Relaxed structures: amorphous Ti52Cu48

A learned potential made each cell by melting and quenching, and DFT then relaxed it at 0 K.

A cell of the glass, with its volume free (48 Cu and 52 Ti atoms), relaxed in r2SCAN:
100
Lattice="11.3063 0 0 0 11.3063 0 0 0 11.3063" pbc="T T T"
Ti 5.484 4.657 0.06
Ti 0.163 0.894 0.538
Cu 0.041 8.249 0.613
Ti 7.26 6.523 0.815
Cu 7.432 11.199 0.789
Ti 1.642 2.993 0.858
Cu 1.44 10.071 0.91
Cu 3.155 4.924 1.256
Cu 9.994 6.076 1.336
Cu 3.755 9.507 1.271
Ti 4.694 6.905 1.482
Ti 7.153 2.447 1.627
Cu 4.496 2.696 1.594
Ti 10.264 3.472 1.555
Cu 2.257 7.43 1.617
Ti 6.194 9.05 1.575
Cu 5.403 0.241 2.032
Ti 8.924 8.725 2.014
Ti 2.818 0.614 2.174
Cu 7.99 4.728 2.323
Ti 9.178 0.563 2.463
Ti 0.953 5.008 2.79
Ti 5.481 4.71 2.944
Ti 11.145 10.363 2.936
Ti 0.198 7.737 3.03
Ti 0.471 1.821 3.07
Cu 2.259 9.5 3.244
Ti 6.918 7.297 3.495
Ti 2.988 3.084 3.569
Cu 9.104 2.782 3.671
Cu 3.251 5.916 3.652
Ti 9.572 5.932 3.835
Ti 4.368 8.34 3.777
Ti 7.058 10.226 3.851
Ti 5.662 1.932 4.022
Cu 4.372 10.848 4.09
Cu 1.852 0.167 4.575
Ti 9.541 8.921 4.629
Cu 10.972 3.835 4.752
Ti 7.382 4.198 4.812
Cu 7.919 1.026 4.889
Cu 0.332 6.576 5.242
Ti 10.491 0.607 5.374
Ti 0.839 9.267 5.441
Cu 1.308 2.265 5.602
Ti 5.261 6.205 5.582
Ti 4.726 3.74 5.683
Ti 1.924 4.741 5.675
Cu 2.713 7.304 5.674
Cu 7.969 6.857 5.785
Ti 3.705 1.282 5.946
Cu 3.282 9.839 6.027
Ti 5.742 8.552 6.134
Cu 9.173 2.737 6.254
Ti 5.991 11.013 6.505
Cu 8.105 9.395 6.595
Ti 9.904 5.194 6.654
Ti 6.637 2.11 6.933
Cu 10.2 7.694 6.898
Cu 8.59 0.402 7.179
Cu 7.282 4.826 7.182
Cu 10.621 10.124 7.295
Ti 1.433 0.395 7.402
Cu 3.472 5.394 7.523
Cu 2.754 3.016 7.597
Ti 0.127 3.224 7.725
Ti 1.101 6.258 7.944
Cu 1.552 9.088 7.866
Ti 3.658 7.847 7.98
Cu 5.66 6.393 8.154
Ti 8.046 7.307 8.282
Ti 5.197 3.911 8.529
Cu 6.307 9.289 8.546
Ti 3.839 10.319 8.51
Ti 4.451 1.29 8.687
Ti 8.713 3.197 8.723
Ti 10.302 0.909 8.945
Cu 8.886 9.722 8.855
Ti 10.122 5.435 9.315
Ti 11.069 8.098 9.284
Ti 7.22 0.289 9.464
Cu 1.775 4.227 9.514
Cu 1.582 1.749 9.576
Cu 7.302 5.359 9.617
Cu 0.942 10.567 9.746
Cu 6.744 2.766 10.129
Cu 3.423 5.929 10.098
Ti 5.393 7.632 10.324
Cu 10.894 3.154 10.359
Cu 3.648 3.017 10.516
Ti 2.557 8.508 10.481
Cu 7.418 9.194 10.719
Cu 5.182 10.283 10.698
Ti 9.214 7.601 10.785
Cu 2.98 0.214 10.88
Cu 8.928 1.678 11.106
Cu 5.262 1.27 11.177
Ti 0.853 5.938 11.169
Ti 9.887 10.373 11.154
Cu 8.524 4.226 11.255

A cell of the glass, with its volume free (48 Cu and 52 Ti atoms), relaxed in r2SCAN:
100
Lattice="11.3382 0 0 0 11.3382 0 0 0 11.3382" pbc="T T T"
Cu 8.401 4.703 0.087
Ti 5.795 4.723 0.291
Ti 10.918 5.49 0.251
Ti 2.634 5.866 0.291
Cu 5.074 7.362 0.272
Ti 1.842 10.483 0.325
Cu 6.136 0.051 0.413
Ti 1.377 3.461 0.624
Cu 10.1 2.843 0.687
Ti 0.473 7.972 0.676
Ti 7.655 2.31 1.006
Ti 8.55 10.983 1.083
Cu 5.117 2.265 1.303
Ti 7.518 6.752 1.402
Cu 9.313 8.364 1.576
Cu 0.314 1.15 1.687
Cu 10.84 10.202 1.807
Ti 2.824 8.245 1.856
Ti 6.315 9.206 1.888
Ti 2.691 1.602 2.118
Ti 3.729 4.333 2.138
Ti 4.154 10.662 2.123
Ti 1.286 5.86 2.507
Ti 9.215 4.276 2.669
Cu 0.23 3.374 2.826
Ti 6.503 4.497 2.825
Ti 4.927 6.726 2.887
Ti 6.558 0.472 2.997
Ti 9.443 1.232 3.025
Ti 1.668 10.552 3.066
Cu 9.544 6.67 3.382
Ti 8.48 9.713 3.585
Cu 4.877 2.491 3.733
Ti 0.239 8.106 3.698
Cu 7.175 7.472 3.86
Cu 2.442 3.471 4.136
Cu 10.773 10.543 4.354
Ti 3.78 0.443 4.53
Ti 0.744 1.566 4.543
Cu 2.735 6.146 4.535
Ti 7.442 2.657 4.618
Ti 5.691 9.582 4.602
Cu 9.948 3.024 4.803
Ti 2.852 8.751 4.805
Ti 0.025 5.035 4.935
Ti 7.905 5.374 5.023
Ti 4.714 4.62 5.086
Cu 7.369 0.166 5.372
Cu 4.827 7.302 5.516
Cu 1.596 10.876 5.758
Ti 9.702 0.738 6.032
Cu 8.882 9.473 5.979
Cu 0.975 7.078 6.051
Cu 2.191 4.384 6.323
Ti 9.687 6.946 6.257
Cu 7.034 7.881 6.298
Cu 2.703 1.919 6.377
Cu 6.602 3.82 6.61
Ti 11.27 9.251 6.574
Ti 5.41 1.483 6.664
Cu 0.204 2.766 6.744
Ti 4.121 10.438 6.846
Ti 9.204 3.802 7.072
Cu 5.488 5.881 7.306
Ti 2.954 6.562 7.428
Cu 0.147 5.148 7.556
Cu 2.172 8.979 7.563
Ti 7.096 10.21 7.568
Cu 7.636 1.674 7.656
Cu 4.283 3.747 7.663
Cu 7.763 5.997 7.657
Ti 1.017 0.561 8.015
Cu 9.839 10.422 8.258
Cu 10.001 1.524 8.387
Cu 8.607 8.194 8.401
Ti 5.144 8.284 8.355
Cu 2.015 3.275 8.452
Cu 3.673 1.492 8.615
Ti 11.272 7.317 8.854
Ti 6.581 4.039 9.011
Cu 9.455 5.322 9.179
Ti 5.393 11.083 9.231
Cu 2.938 10.597 9.31
Cu 0.652 9.739 9.437
Cu 1.638 5.406 9.534
Ti 11.122 3.42 9.581
Ti 4.476 5.927 9.661
Ti 8.096 0.311 9.855
Cu 8.626 2.842 9.873
Cu 6.994 6.478 9.969
Ti 2.667 8.097 10.001
Cu 1.738 1.486 10.32
Cu 6.052 2.035 10.266
Ti 6.994 9.08 10.403
Ti 3.737 3.332 10.492
Ti 9.813 9.445 10.548
Cu 9.2 7.127 10.731
Ti 10.694 0.65 10.772
Cu 3.875 0.765 11.13
Cu 4.43 9.598 11.124

A cell of the glass, with its volume free (48 Cu and 52 Ti atoms), relaxed in r2SCAN:
100
Lattice="11.3215 0 0 0 11.3215 0 0 0 11.3215" pbc="T T T"
Cu 10.226 0.638 0.008
Cu 0.151 7.453 0.018
Cu 6.745 6.831 0.136
Cu 6.211 2.679 0.225
Ti 3.267 10.659 0.33
Ti 5.113 4.914 0.363
Ti 1.318 1.515 0.632
Ti 0.952 4.233 0.655
Cu 0.644 10.262 0.66
Ti 6.069 10.455 0.824
Cu 2.329 8.477 1.06
Cu 3.355 3.282 1.195
Ti 9.121 9.849 1.345
Ti 8.032 4.308 1.514
Cu 4.54 7.259 1.549
Ti 7.743 1.296 1.698
Ti 10.169 2.504 1.787
Ti 9.421 6.905 1.776
Ti 4.679 1.148 1.952
Cu 1.079 6.277 2.126
Ti 6.953 8.261 2.237
Cu 5.872 3.445 2.471
Cu 6.239 5.878 2.546
Ti 0.12 8.63 2.485
Ti 4.372 9.498 2.613
Cu 2.053 10.594 2.732
Ti 3.456 5.316 2.809
Ti 10.968 0.07 2.92
Ti 1.484 2.479 3.119
Ti 10.647 4.588 3.169
Cu 2.528 7.801 3.352
Ti 6.567 10.603 3.605
Cu 3.975 2.877 3.774
Cu 8.372 5.989 3.829
Cu 8.814 0.571 3.861
Ti 8.969 8.923 3.958
Ti 8.329 3.094 4.131
Cu 3.619 0.528 4.173
Cu 6.137 1.689 4.193
Cu 11.288 6.776 4.315
Ti 5.183 7.538 4.397
Ti 6.069 4.626 4.77
Cu 0.686 9.226 4.794
Cu 1.297 0.327 4.949
Ti 10.769 2.311 4.913
Cu 1.068 4.553 5.046
Ti 3.233 9.501 5.149
Cu 3.55 4.705 5.22
Ti 2.363 6.832 5.643
Ti 2.52 2.431 5.838
Ti 9.638 4.892 5.876
Cu 7.534 6.69 5.925
Ti 10.265 10.82 5.888
Ti 6.857 9.145 6.142
Ti 5.069 11.263 6.135
Ti 7.704 0.414 6.183
Ti 10.133 7.984 6.182
Cu 6.32 2.525 6.434
Ti 4.972 6.222 6.714
Cu 0.322 6.134 6.971
Cu 1.487 8.6 7.089
Cu 0.336 1.222 7.236
Ti 9.072 2.634 7.189
Cu 0.224 3.653 7.265
Cu 4.491 3.781 7.334
Ti 2.466 11.006 7.284
Cu 2.333 4.719 7.391
Ti 7.13 4.695 7.597
Ti 4.324 8.7 7.613
Cu 9.065 6.585 7.854
Cu 4.581 1.423 8.116
Cu 0.028 10.149 8.085
Ti 8.878 9.403 8.172
Cu 2.31 2.203 8.307
Cu 7.079 1.559 8.544
Cu 2.591 6.853 8.453
Ti 6.741 7.546 8.498
Ti 6.367 10.348 8.6
Ti 9.593 0.587 8.697
Cu 11.053 7.791 8.711
Cu 9.582 4.491 8.855
Ti 4.767 5.979 9.268
Cu 3.915 10.691 9.277
Cu 5.533 3.368 9.428
Ti 0.594 5.549 9.468
Ti 0.074 2.7 9.663
Ti 1.225 0.218 9.802
Ti 1.822 8.906 9.767
Ti 2.824 4.019 9.905
Cu 7.4 4.914 10.165
Ti 9.061 6.967 10.309
Cu 10.296 9.533 10.346
Cu 5.633 0.765 10.402
Ti 8.601 2.601 10.436
Cu 3.509 1.689 10.548
Ti 4.832 8.467 10.544
Cu 8.003 0.005 10.551
Cu 7.633 8.957 10.649
Ti 2.732 6.353 11.238
Cu 9.979 4.774 11.3

A cell of the glass, with its volume free (48 Cu and 52 Ti atoms), relaxed in r2SCAN:
100
Lattice="11.3222 0 0 0 11.3222 0 0 0 11.3222" pbc="T T T"
Ti 8.219 4.879 0.07
Ti 0.391 1.769 0.332
Cu 4.722 1.961 0.363
Ti 10.987 4.593 0.414
Cu 2.132 5.668 0.705
Cu 7.789 7.471 0.733
Cu 7.766 0.225 0.948
Ti 1.125 10.439 0.954
Ti 9.029 2.421 1.188
Ti 0.934 7.772 1.223
Cu 4.101 4.119 1.378
Ti 5.673 6.09 1.431
Cu 3.675 7.594 1.425
Ti 9.716 9.7 1.561
Cu 9.859 6.945 1.714
Ti 2.706 1.272 1.888
Cu 1.746 3.612 1.889
Ti 6.535 9.356 1.862
Ti 6.485 3.22 1.973
Ti 3.894 9.981 2.03
Cu 5.673 0.633 2.267
Ti 10.833 0.818 2.622
Ti 8.962 4.731 2.659
Cu 10.954 3.199 2.839
Cu 0.364 5.635 2.812
Ti 3.053 5.672 3.143
Cu 7.42 6.592 3.097
Cu 1.604 10.341 3.316
Cu 2.375 8.103 3.448
Cu 11.205 8.195 3.444
Ti 8.131 0.255 3.531
Cu 3.808 3.091 3.557
Ti 8.286 8.856 3.717
Cu 8.426 2.729 3.921
Ti 5.111 7.673 3.863
Cu 3.992 0.7 4.074
Ti 5.623 4.902 4.104
Cu 9.645 6.598 4.252
Cu 6.058 2.011 4.45
Ti 5.883 10.198 4.415
Ti 10.56 10.415 4.429
Ti 1.504 3.544 4.575
Cu 10.358 4.229 4.963
Cu 7.929 4.853 5.143
Cu 3.397 9.952 5.11
Ti 1.631 0.635 5.176
Ti 0.954 6.383 5.234
Ti 10.247 1.562 5.318
Cu 1.165 8.989 5.503
Cu 3.273 7.559 5.661
Ti 7.525 7.557 5.722
Ti 3.389 5.019 5.833
Cu 9.963 8.473 5.944
Ti 3.779 2.401 6.059
Ti 8.251 10.609 6.246
Ti 7.724 2.173 6.456
Cu 5.86 3.776 6.525
Cu 9.945 5.982 6.558
Cu 5.124 8.99 6.559
Ti 5.539 0.34 6.746
Ti 5.568 6.417 6.717
Cu 0.725 2.134 7.05
Ti 0.092 10.665 7.145
Ti 0.786 4.666 7.152
Cu 9.805 3.516 7.383
Cu 7.819 5.257 7.466
Ti 2.568 9.255 7.728
Ti 2.706 0.743 7.846
Cu 9.709 1.075 7.906
Ti 2.756 6.464 7.933
Ti 0.116 7.772 7.865
Cu 8.751 7.518 8.034
Cu 2.783 3.509 8.162
Cu 4.876 4.744 8.506
Ti 6.831 9.114 8.454
Cu 9.418 9.798 8.583
Ti 7.411 0.471 8.807
Cu 4.694 7.894 8.808
Cu 4.657 10.464 8.795
Ti 5.049 2.043 8.892
Cu 7.216 3.542 8.891
Cu 0.457 0.916 9.243
Ti 10.023 5.527 9.159
Cu 0.422 3.217 9.263
Cu 1.534 5.144 9.688
Ti 6.893 6.454 9.665
Ti 0.659 9.778 9.746
Ti 9.436 2.77 9.892
Cu 1.147 7.318 10.099
Ti 2.723 0.324 10.521
Ti 4.021 6.009 10.497
Ti 9.857 7.94 10.523
Ti 3.116 8.917 10.584
Ti 9.697 11.318 10.647
Ti 2.731 3.154 10.693
Cu 7.781 9.582 10.747
Cu 7.082 2.075 10.849
Cu 5.681 4.118 10.782
Ti 5.517 11.047 11.027
Cu 5.568 8.244 11.069

A cell of the glass, with its volume free (48 Cu and 52 Ti atoms), relaxed in r2SCAN:
100
Lattice="11.3104 0 0 0 11.3104 0 0 0 11.3104" pbc="T T T"
Cu 6.491 6.058 0.122
Cu 10.463 9.467 0.056
Cu 10.031 3.381 0.178
Cu 0.236 1.287 0.328
Ti 8.591 7.77 0.283
Cu 5.952 8.556 0.311
Ti 1.745 3.653 0.443
Cu 1.49 10.576 0.409
Cu 4.656 10.923 0.443
Cu 3.356 8.859 0.935
Ti 2.103 6.359 1.084
Ti 7.613 10.583 1.081
Ti 8.678 5.213 1.432
Ti 2.68 1.314 1.567
Cu 4.091 3.621 1.646
Ti 4.676 6.688 1.598
Ti 8.391 1.988 1.679
Cu 10.74 7.343 1.8
Ti 10.177 11.133 1.923
Ti 5.767 1.384 2.004
Cu 11.24 4.923 2.088
Ti 1.085 9.121 2.296
Ti 11.144 2.517 2.455
Ti 6.305 4.382 2.583
Ti 7.079 7.165 2.601
Ti 5.51 9.488 2.64
Cu 3.298 10.627 2.893
Ti 9.011 8.905 3.066
Cu 3.162 8.035 3.229
Ti 2.139 3.45 3.323
Cu 3.527 5.469 3.337
Cu 1.09 0.517 3.44
Ti 7.871 0.055 3.521
Cu 9.112 3.857 3.553
Cu 1.245 6.31 3.579
Cu 4.416 2.414 3.882
Ti 9.639 6.318 3.999
Cu 5.436 0.178 4.306
Cu 5.134 6.98 4.337
Cu 11.307 8.109 4.347
Ti 7.166 2.576 4.423
Cu 10.59 10.381 4.354
Cu 11.295 4.381 4.57
Ti 9.949 1.53 4.705
Cu 1.816 9.781 4.674
Cu 7.394 5.421 4.753
Ti 6.886 8.636 5.097
Cu 4.27 9.423 5.054
Ti 4.947 4.519 5.244
Ti 3.042 0.708 5.29
Cu 0.956 2.325 5.349
Cu 2.275 5.006 5.414
Ti 2.628 7.489 5.669
Cu 9.312 8.124 5.867
Ti 8.608 10.82 6.008
Cu 0.539 0.079 6.127
Cu 5.385 1.97 6.205
Ti 9.496 3.985 6.284
Cu 3.243 2.993 6.407
Ti 11.305 6.35 6.443
Cu 5.977 6.454 6.591
Cu 7.868 1.888 6.734
Ti 0.162 9.055 6.685
Ti 5.758 10.765 6.75
Cu 6.877 4.103 6.838
Ti 2.768 10.076 7.237
Ti 1.009 3.961 7.277
Ti 8.304 6.199 7.409
Ti 10.315 1.465 7.586
Cu 1.722 1.416 7.702
Ti 3.61 5.595 7.689
Ti 4.736 8.256 7.672
Ti 7.557 8.905 7.657
Ti 1.787 7.724 8.268
Cu 9.713 10.311 8.257
Cu 7.621 0.337 8.519
Ti 4.065 0.726 8.544
Ti 5.98 2.566 8.624
Cu 10.422 5.148 8.577
Ti 10.179 7.828 8.932
Ti 3.155 3.253 8.984
Cu 6.067 5.232 8.962
Ti 8.589 3.25 9.097
Ti 0.669 10.636 9.197
Ti 0.224 2.766 9.54
Cu 6.846 7.537 9.529
Ti 5.778 10.097 9.54
Ti 1.652 5.356 9.656
Ti 3.079 9.675 9.887
Cu 8.464 5.667 10.011
Ti 4.185 7.097 10.113
Cu 8.279 9.719 10.059
Ti 9.427 0.755 10.346
Cu 2.252 1.146 10.295
Cu 6.797 1.082 10.739
Cu 4.24 4.727 10.787
Cu 1.116 8.116 10.819
Cu 4.459 2.077 10.963
Ti 10.826 5.849 11.015
Ti 6.68 3.579 11.236

A cell of the glass, with its volume free (48 Cu and 52 Ti atoms), relaxed in r2SCAN:
100
Lattice="11.3058 0 0 0 11.3058 0 0 0 11.3058" pbc="T T T"
Ti 11.29 0.646 0.1
Cu 3.171 9.445 0.181
Cu 5.118 11.079 0.191
Cu 3.181 4.302 0.27
Ti 3.855 6.807 0.313
Cu 10.236 9.43 0.293
Cu 4.167 2.107 0.359
Ti 5.683 4.471 0.371
Cu 0.872 5.047 0.703
Cu 8.225 1.377 0.917
Ti 10.254 3.038 1.026
Ti 8.166 5.896 1.043
Cu 10.334 7.017 1.006
Ti 1.363 7.741 1.001
Ti 1.826 2.446 1.214
Cu 5.369 8.95 1.386
Cu 1.159 10.28 1.505
Cu 8.178 8.586 1.643
Ti 5.9 1.649 1.999
Ti 9.656 11.156 2.172
Ti 3.56 11.251 2.182
Ti 7.494 3.781 2.315
Cu 6.861 10.713 2.354
Ti 5.764 6.371 2.592
Ti 2.796 5.74 2.654
Ti 3.164 8.374 2.669
Cu 0.522 1.123 2.775
Ti 4.587 3.782 2.863
Ti 10.609 8.661 2.869
Ti 10.632 5.537 2.996
Cu 1.19 3.846 3.159
Cu 8.416 7.023 3.403
Cu 3.012 1.97 3.519
Cu 6.462 8.587 3.539
Cu 10.289 2.886 3.599
Ti 8.09 1.457 3.669
Ti 1.511 10.397 4.053
Ti 1.049 7.367 4.386
Ti 8.507 9.791 4.353
Ti 4.349 9.433 4.489
Ti 5.453 0.72 4.635
Ti 8.537 4.795 4.607
Cu 10.38 0.374 4.711
Cu 4.9 5.362 4.874
Cu 3.387 7.097 5.03
Cu 2.217 4.92 5.085
Ti 1.097 2.208 5.167
Ti 6.515 3.276 5.184
Cu 3.1 0.456 5.418
Cu 10.933 9.371 5.413
Ti 7.011 6.964 5.645
Ti 9.886 6.987 5.607
Ti 11.033 4.564 5.742
Ti 9.225 2.428 5.841
Ti 3.864 3.144 5.912
Cu 6.58 9.459 5.983
Cu 7.532 0.468 6.053
Cu 2.279 9.037 6.276
Cu 0.902 11.246 6.504
Cu 8.845 9.045 6.857
Ti 4.557 10.505 6.984
Cu 5.952 5.082 7.053
Ti 1.163 6.63 7.119
Ti 4.698 7.829 7.141
Cu 3.53 5.523 7.236
Cu 9.733 11.279 7.215
Ti 8.577 4.718 7.327
Ti 5.631 1.828 7.412
Cu 1.75 3.859 7.386
Ti 11.004 2.249 7.601
Ti 2.528 1.481 7.743
Ti 0.16 9.12 7.83
Cu 8.067 2.005 7.977
Cu 9.586 6.996 8.181
Cu 11.037 4.894 8.425
Ti 7.117 10.724 8.421
Ti 7.186 7.917 8.457
Cu 2.539 10.274 8.477
Cu 0.349 0.189 8.927
Cu 6.581 3.757 8.99
Ti 2.614 7.871 9.135
Cu 4.585 0.372 9.184
Cu 9.462 9.62 9.218
Ti 3.949 3.235 9.269
Ti 5.106 6.11 9.275
Cu 9.551 3.239 9.428
Ti 2.258 5.369 9.514
Cu 7.778 5.678 9.728
Ti 5.008 9.071 9.71
Ti 9.163 0.777 9.825
Ti 0.101 7.146 9.865
Ti 0.991 2.892 9.966
Ti 6.494 1.573 10.272
Cu 0.977 9.598 10.338
Ti 2.52 0.507 10.523
Cu 8.815 7.697 10.551
Cu 10.04 5.156 10.712
Cu 7.977 3.544 11.101
Ti 7.51 10.091 11.077
Cu 6.416 7.309 11.213
